Relaxed structures from a DFT study of Al(N(CH3)2)(acac) adsorbed on Al/Co-terminated CoAl(110)

They can include metastable forms and reference structures, such as a clean host or a free molecule. Learned potentials proposed many of the starting structures, and made any amorphous part.

A slab (Al57C7Co56H13NO2), relaxed in rev-vdW-DF2 with the first 56 atoms held:
136
Lattice="13.9062 0 0 -4.6354 11.472 0 0 0 25" pbc="T T F"
Al 0 0 6
Al 6.953 0 6
Co 4.635 0.819 6
Co 11.589 0.819 6
Al 2.318 1.639 6
Al 9.271 1.639 6
Co 0 2.458 6
Co 6.953 2.458 6
Al 4.635 3.278 6
Al 11.589 3.278 6
Co 2.318 4.097 6
Co 9.271 4.097 6
Al 0 4.917 6
Al 6.953 4.917 6
Co -2.318 5.736 6
Co 4.635 5.736 6
Al 2.318 6.555 6
Al 9.271 6.555 6
Co 0 7.375 6
Co 6.953 7.375 6
Al -2.318 8.194 6
Al 4.635 8.194 6
Co 2.318 9.014 6
Co 9.271 9.014 6
Al 0 9.833 6
Al 6.953 9.833 6
Co -2.318 10.653 6
Co 4.635 10.653 6
Al 3.477 0 8.007
Al 10.43 0 8.007
Co 1.159 0.819 8.007
Co 8.112 0.819 8.007
Al 5.794 1.639 8.007
Al 12.747 1.639 8.007
Co 3.477 2.458 8.007
Co 10.43 2.458 8.007
Al 1.159 3.278 8.007
Al 8.112 3.278 8.007
Co -1.159 4.097 8.007
Co 5.794 4.097 8.007
Al 3.477 4.917 8.007
Al 10.43 4.917 8.007
Co 1.159 5.736 8.007
Co 8.112 5.736 8.007
Al -1.159 6.555 8.007
Al 5.794 6.555 8.007
Co 3.477 7.375 8.007
Co 10.43 7.375 8.007
Al 1.159 8.194 8.007
Al 8.112 8.194 8.007
Co -1.159 9.014 8.007
Co 5.794 9.014 8.007
Al -3.477 9.833 8.007
Al 3.477 9.833 8.007
Co 1.159 10.653 8.007
Co 8.112 10.653 8.007
Co 4.641 0.823 9.997
Co 11.584 0.815 9.996
Al 9.271 1.634 10.012
Al 2.311 1.658 9.996
Co -0.01 2.455 9.986
Co 6.964 2.455 9.983
Al 4.648 3.294 9.995
Al 11.585 3.271 10.01
Co 2.321 4.103 9.992
Co 9.27 4.093 9.989
Al 0.002 4.905 10.004
Al 6.957 4.918 10.015
Co 4.643 5.744 9.994
Co 11.585 5.73 9.983
Al 2.326 6.553 10.01
Al 9.267 6.554 10.011
Co -0.004 7.382 9.987
Co 6.954 7.376 9.995
Al -2.312 8.192 10.037
Al 4.635 8.199 10.009
Co 2.309 9.029 9.999
Co 9.285 9.016 10.021
Al 6.95 9.829 10.017
Co -2.321 10.634 10.031
Co 4.628 10.652 10.001
Al 2.31 11.463 10.05
Al 9.258 11.465 9.999
Al -0.003 9.827 10.06
Co 1.123 0.843 11.911
Co 10.43 2.443 11.937
Co 3.484 2.553 11.899
Co -1.161 4.074 11.932
Co 5.796 4.098 11.935
Co 1.165 5.699 11.926
Co 8.117 5.734 11.94
Co 10.422 7.344 11.928
Co 3.501 7.383 11.936
Co 5.78 9.006 11.939
Co 8.112 10.651 11.931
Al 3.463 0.108 11.976
Co 8.133 0.826 11.952
Al 5.829 1.647 12.059
Al 12.745 1.633 12.149
Al 1.147 3.259 12.143
Al 8.116 3.286 12.131
Al 10.429 4.89 12.113
Al 3.484 4.955 12.145
Al -1.136 6.488 12.057
Al 5.807 6.551 12.141
Al 1.201 8.118 12.062
Al 8.102 8.194 12.123
Co -1.127 8.896 12.108
Al 3.459 9.838 12.139
Co 1.088 10.601 12.099
Al 5.803 11.459 12.132
Al -3.48 9.856 12.246
O 3.722 0.331 13.844
C 0.15 10.805 13.94
C -1.806 9.033 14.04
C -0.427 9.443 14.011
Al 1.895 0.337 14.142
O -2.896 9.964 14.109
H 10.8 7.35 14.49
H 0.253 8.718 14.479
H -1.377 7.054 14.841
H 6.156 0.691 14.929
C -2.174 7.814 14.856
C 1.079 11.169 15.082
H 1.899 10.441 15.164
H 2.765 2.656 15.598
N 1.344 1.098 15.682
H 1.075 3.217 15.76
H -2.345 8.127 15.902
H 9.008 11.225 15.926
H 13.165 1.475 15.957
H 0.511 11.177 16.032
C 1.793 2.424 16.062
C 0.054 0.756 16.251
H 1.917 2.499 17.16
H 0.099 0.754 17.357

A slab (Al57C7Co56H13NO2), relaxed in rev-vdW-DF2 with the first 56 atoms held:
136
Lattice="13.9062 0 0 -4.6354 11.472 0 0 0 25" pbc="T T F"
Al 0 0 6
Al 6.953 0 6
Co 4.635 0.819 6
Co 11.589 0.819 6
Al 2.318 1.639 6
Al 9.271 1.639 6
Co 0 2.458 6
Co 6.953 2.458 6
Al 4.635 3.278 6
Al 11.589 3.278 6
Co 2.318 4.097 6
Co 9.271 4.097 6
Al 0 4.917 6
Al 6.953 4.917 6
Co -2.318 5.736 6
Co 4.635 5.736 6
Al 2.318 6.555 6
Al 9.271 6.555 6
Co 0 7.375 6
Co 6.953 7.375 6
Al -2.318 8.194 6
Al 4.635 8.194 6
Co 2.318 9.014 6
Co 9.271 9.014 6
Al 0 9.833 6
Al 6.953 9.833 6
Co -2.318 10.653 6
Co 4.635 10.653 6
Al 3.477 0 8.007
Al 10.43 0 8.007
Co 1.159 0.819 8.007
Co 8.112 0.819 8.007
Al 5.794 1.639 8.007
Al 12.747 1.639 8.007
Co 3.477 2.458 8.007
Co 10.43 2.458 8.007
Al 1.159 3.278 8.007
Al 8.112 3.278 8.007
Co -1.159 4.097 8.007
Co 5.794 4.097 8.007
Al 3.477 4.917 8.007
Al 10.43 4.917 8.007
Co 1.159 5.736 8.007
Co 8.112 5.736 8.007
Al -1.159 6.555 8.007
Al 5.794 6.555 8.007
Co 3.477 7.375 8.007
Co 10.43 7.375 8.007
Al 1.159 8.194 8.007
Al 8.112 8.194 8.007
Co -1.159 9.014 8.007
Co 5.794 9.014 8.007
Al -3.477 9.833 8.007
Al 3.477 9.833 8.007
Co 1.159 10.653 8.007
Co 8.112 10.653 8.007
Al 6.951 0.001 10.013
Co 4.624 0.811 10.02
Co 11.589 0.821 9.997
Al 2.327 1.641 10.01
Al 9.273 1.64 10.019
Co 0.002 2.455 9.984
Co 6.958 2.46 9.995
Al 4.639 3.277 10.01
Al 11.59 3.281 10.015
Co 2.317 4.099 9.993
Co 9.271 4.098 9.997
Al -0.002 4.916 10.012
Al 6.954 4.917 10.016
Co -2.321 5.742 9.991
Co 4.636 5.736 9.995
Al 2.318 6.554 10.019
Al 9.27 6.556 10.017
Co 0.004 7.37 9.989
Co 6.951 7.375 9.995
Al -2.317 8.199 10.009
Al 4.635 8.195 10.018
Co 2.319 9.012 9.992
Co 9.266 9.013 9.995
Al -0.001 9.834 10.014
Al 6.948 9.832 10.018
Co -2.307 10.667 10.008
Co 4.633 10.653 9.996
Al 9.261 11.464 9.995
Co 1.148 0.815 11.922
Co 8.113 0.818 11.941
Co 3.482 2.457 11.924
Co 10.442 2.465 11.943
Co -1.159 4.107 11.934
Co 5.795 4.097 11.937
Co 1.151 5.723 11.943
Co 8.111 5.735 11.941
Co 3.478 7.377 11.943
Co 10.43 7.385 11.938
Co -1.157 9.021 11.923
Co 5.79 9.016 11.946
Co 1.145 10.655 11.931
Co 8.107 10.656 11.933
Al 10.428 0.006 12.123
Al 5.8 1.634 12.105
Al 12.767 1.651 12.124
Al 1.15 3.256 12.118
Al 8.117 3.277 12.132
Al 3.472 4.915 12.125
Al 10.432 4.925 12.133
Al -1.161 6.563 12.123
Al 5.793 6.555 12.131
Al 1.157 8.19 12.12
Al 8.111 8.195 12.126
Al -3.465 9.847 12.086
Al 3.466 9.836 12.13
Al -1.16 11.462 12.489
Al 1.372 0.748 14.208
N 3.181 0.16 14.548
H 3.896 2.162 14.657
H -1.914 9.571 14.816
H -0.594 4.447 14.952
H 5.087 0.92 15.131
H 7.046 10.125 15.092
C 4.018 1.198 15.181
O 1.028 2.27 15.189
O -4.351 11.156 15.245
H -0.249 10.027 15.256
C -1.302 10.359 15.283
C 13.063 0.129 15.704
C -0.162 2.507 15.655
C 12.788 1.499 15.854
C -0.473 3.939 15.93
C 7.411 10.563 16.042
H 3.74 1.338 16.241
H 11.807 1.79 16.226
H -1.615 10.471 16.336
H 0.377 4.42 16.432
H -1.393 4.068 16.511
H 7.882 9.745 16.605
H 6.557 10.969 16.596

A slab (Al57C7Co56H13NO2), relaxed in rev-vdW-DF2 with the first 56 atoms held:
136
Lattice="13.9062 0 0 -4.6354 11.472 0 0 0 25" pbc="T T F"
Al 0 0 6
Al 6.953 0 6
Co 4.635 0.819 6
Co 11.589 0.819 6
Al 2.318 1.639 6
Al 9.271 1.639 6
Co 0 2.458 6
Co 6.953 2.458 6
Al 4.635 3.278 6
Al 11.589 3.278 6
Co 2.318 4.097 6
Co 9.271 4.097 6
Al 0 4.917 6
Al 6.953 4.917 6
Co -2.318 5.736 6
Co 4.635 5.736 6
Al 2.318 6.555 6
Al 9.271 6.555 6
Co 0 7.375 6
Co 6.953 7.375 6
Al -2.318 8.194 6
Al 4.635 8.194 6
Co 2.318 9.014 6
Co 9.271 9.014 6
Al 0 9.833 6
Al 6.953 9.833 6
Co -2.318 10.653 6
Co 4.635 10.653 6
Al 3.477 0 8.007
Al 10.43 0 8.007
Co 1.159 0.819 8.007
Co 8.112 0.819 8.007
Al 5.794 1.639 8.007
Al 12.747 1.639 8.007
Co 3.477 2.458 8.007
Co 10.43 2.458 8.007
Al 1.159 3.278 8.007
Al 8.112 3.278 8.007
Co -1.159 4.097 8.007
Co 5.794 4.097 8.007
Al 3.477 4.917 8.007
Al 10.43 4.917 8.007
Co 1.159 5.736 8.007
Co 8.112 5.736 8.007
Al -1.159 6.555 8.007
Al 5.794 6.555 8.007
Co 3.477 7.375 8.007
Co 10.43 7.375 8.007
Al 1.159 8.194 8.007
Al 8.112 8.194 8.007
Co -1.159 9.014 8.007
Co 5.794 9.014 8.007
Al -3.477 9.833 8.007
Al 3.477 9.833 8.007
Co 1.159 10.653 8.007
Co 8.112 10.653 8.007
Al 0.001 0.001 10.02
Co 4.629 0.824 9.978
Co 11.591 0.822 9.996
Al 2.31 1.633 10.006
Al 9.276 1.638 10.013
Co 0 2.458 9.994
Co 6.945 2.474 10.006
Al 11.591 3.281 10.02
Co 2.32 4.089 9.977
Co 9.269 4.101 9.992
Al -0.002 4.917 10.007
Co 4.649 5.721 10.006
Co 11.587 5.737 9.994
Al 2.31 6.558 10.011
Al 9.272 6.557 10.014
Co -0.006 7.378 9.991
Co 6.957 7.371 9.991
Al -2.319 8.196 10.021
Al 4.637 8.198 10.011
Co 2.319 9.009 9.99
Co 9.27 9.016 9.994
Al -0.001 9.832 10.009
Al 6.955 9.835 10.017
Co -2.319 10.653 9.994
Co 4.638 10.653 9.994
Al 2.319 11.463 10.009
Al 4.652 3.289 10.05
Al 6.946 4.91 10.066
Co 1.166 0.824 11.945
Co 8.111 0.82 11.928
Co 10.436 2.458 11.943
Co -1.137 4.105 11.943
Co 1.127 5.738 11.927
Co 3.481 7.375 11.928
Co 10.422 7.374 11.942
Co -1.151 9.03 11.943
Co 5.793 9.02 11.94
Co 1.154 10.624 11.928
Co 8.113 10.661 11.942
Al 5.787 1.585 12.04
Co 3.478 2.459 11.95
Al 3.423 4.931 12.038
Co 8.14 5.754 11.955
Al 3.484 0.016 12.128
Al 10.429 0.002 12.133
Al 12.753 1.649 12.131
Al 1.178 3.277 12.122
Al 8.134 3.276 12.078
Al 10.451 4.914 12.134
Al -1.17 6.57 12.135
Al 5.801 6.574 12.079
Al 1.16 8.182 12.134
Al 8.113 8.211 12.131
Al -3.47 9.834 12.128
Al 3.474 9.833 12.132
Co 5.783 4.087 12.23
Al 4.118 2.946 14.131
N 5.697 3.999 14.352
H 6.966 2.298 14.62
H 4.634 5.83 14.642
H 7.757 3.876 14.903
H 6.4 5.935 14.913
C 6.815 3.31 15.026
C 5.508 5.293 15.038
O 4.281 1.482 15.24
O 2.833 3.746 15.188
H 0.156 4.08 15.245
H -1.171 10.389 15.354
C 3.253 0.969 15.842
C 1.924 3.052 15.798
C 2.068 1.683 16.078
H 6.609 3.216 16.11
H 5.348 5.131 16.122
C 0.687 3.799 16.174
C -1.235 11.015 16.263
H 1.248 1.17 16.578
H 0.96 4.74 16.674
H 0.014 3.212 16.809
H -0.285 10.883 16.801
H -2.072 10.668 16.879

A slab (Al57C7Co56H13NO2), relaxed in rev-vdW-DF2 with the first 56 atoms held:
136
Lattice="13.9062 0 0 -4.6354 11.472 0 0 0 25" pbc="T T F"
Al 0 0 6
Al 6.953 0 6
Co 4.635 0.819 6
Co 11.589 0.819 6
Al 2.318 1.639 6
Al 9.271 1.639 6
Co 0 2.458 6
Co 6.953 2.458 6
Al 4.635 3.278 6
Al 11.589 3.278 6
Co 2.318 4.097 6
Co 9.271 4.097 6
Al 0 4.917 6
Al 6.953 4.917 6
Co -2.318 5.736 6
Co 4.635 5.736 6
Al 2.318 6.555 6
Al 9.271 6.555 6
Co 0 7.375 6
Co 6.953 7.375 6
Al -2.318 8.194 6
Al 4.635 8.194 6
Co 2.318 9.014 6
Co 9.271 9.014 6
Al 0 9.833 6
Al 6.953 9.833 6
Co -2.318 10.653 6
Co 4.635 10.653 6
Al 3.477 0 8.007
Al 10.43 0 8.007
Co 1.159 0.819 8.007
Co 8.112 0.819 8.007
Al 5.794 1.639 8.007
Al 12.747 1.639 8.007
Co 3.477 2.458 8.007
Co 10.43 2.458 8.007
Al 1.159 3.278 8.007
Al 8.112 3.278 8.007
Co -1.159 4.097 8.007
Co 5.794 4.097 8.007
Al 3.477 4.917 8.007
Al 10.43 4.917 8.007
Co 1.159 5.736 8.007
Co 8.112 5.736 8.007
Al -1.159 6.555 8.007
Al 5.794 6.555 8.007
Co 3.477 7.375 8.007
Co 10.43 7.375 8.007
Al 1.159 8.194 8.007
Al 8.112 8.194 8.007
Co -1.159 9.014 8.007
Co 5.794 9.014 8.007
Al -3.477 9.833 8.007
Al 3.477 9.833 8.007
Co 1.159 10.653 8.007
Co 8.112 10.653 8.007
Co 4.642 0.816 9.991
Co 11.585 0.824 9.991
Al 2.325 1.636 10.01
Al 9.27 1.637 10.014
Co -0.014 2.473 10.006
Co 6.955 2.457 9.994
Al 4.638 3.277 10.007
Co 2.316 4.105 9.977
Co 9.272 4.093 9.992
Al 6.951 4.914 10.02
Co -2.31 5.721 10.006
Co 4.635 5.736 9.993
Al 2.325 6.561 10.007
Al 9.266 6.556 10.013
Co 0.008 7.371 9.979
Co 6.951 7.372 9.996
Al -2.318 8.203 10.009
Al 4.635 8.193 10.019
Co 2.319 9.012 9.995
Co 9.268 9.014 9.994
Al 0.002 9.834 10.009
Al 6.952 9.831 10.017
Co -2.319 10.656 9.99
Co 4.637 10.651 9.994
Al 2.319 11.47 10.021
Al 9.27 11.468 10.011
Al 11.596 3.284 10.066
Al -0.016 4.906 10.051
Co 1.154 0.817 11.928
Co 8.12 0.819 11.942
Co 3.509 2.456 11.926
Co 5.773 4.089 11.943
Co 8.106 5.736 11.942
Co 3.47 7.371 11.945
Co 10.431 7.374 11.928
Co -1.154 9.041 11.929
Co 5.793 9.005 11.942
Co 1.151 10.636 11.943
Co 8.113 10.646 11.94
Co 10.402 2.439 11.954
Al 1.212 3.26 12.037
Co 1.158 5.734 11.953
Al -1.149 6.609 12.042
Al 3.475 0.012 12.134
Al 5.806 1.623 12.135
Al 12.741 1.619 12.08
Al 8.091 3.28 12.134
Al 3.458 4.918 12.121
Al 10.407 4.917 12.077
Al 5.789 6.545 12.131
Al 1.152 8.178 12.133
Al 8.113 8.192 12.133
Al -3.474 9.833 12.132
Al 3.471 9.832 12.128
Al 5.794 11.455 12.131
Co -1.149 4.107 12.23
Al 0.53 5.211 14.131
N -1.086 4.217 14.351
H -2.284 5.971 14.604
H -0.103 2.345 14.656
H 12.032 2.316 14.914
H 10.763 4.431 14.892
C -0.957 2.919 15.044
C 11.729 4.956 15.016
H 4.426 3.804 15.182
O 1.775 4.306 15.154
O 0.473 6.656 15.275
H 1.465 9.158 15.432
C 2.731 4.924 15.774
C 1.538 7.087 15.876
H -0.798 3.078 16.128
C 3.918 4.089 16.122
H -1.972 5.046 16.1
C 2.676 6.292 16.086
C 1.491 8.51 16.327
H 3.587 3.153 16.595
H 3.531 6.739 16.59
H 4.63 4.613 16.77
H 0.555 8.695 16.875
H 2.353 8.785 16.944
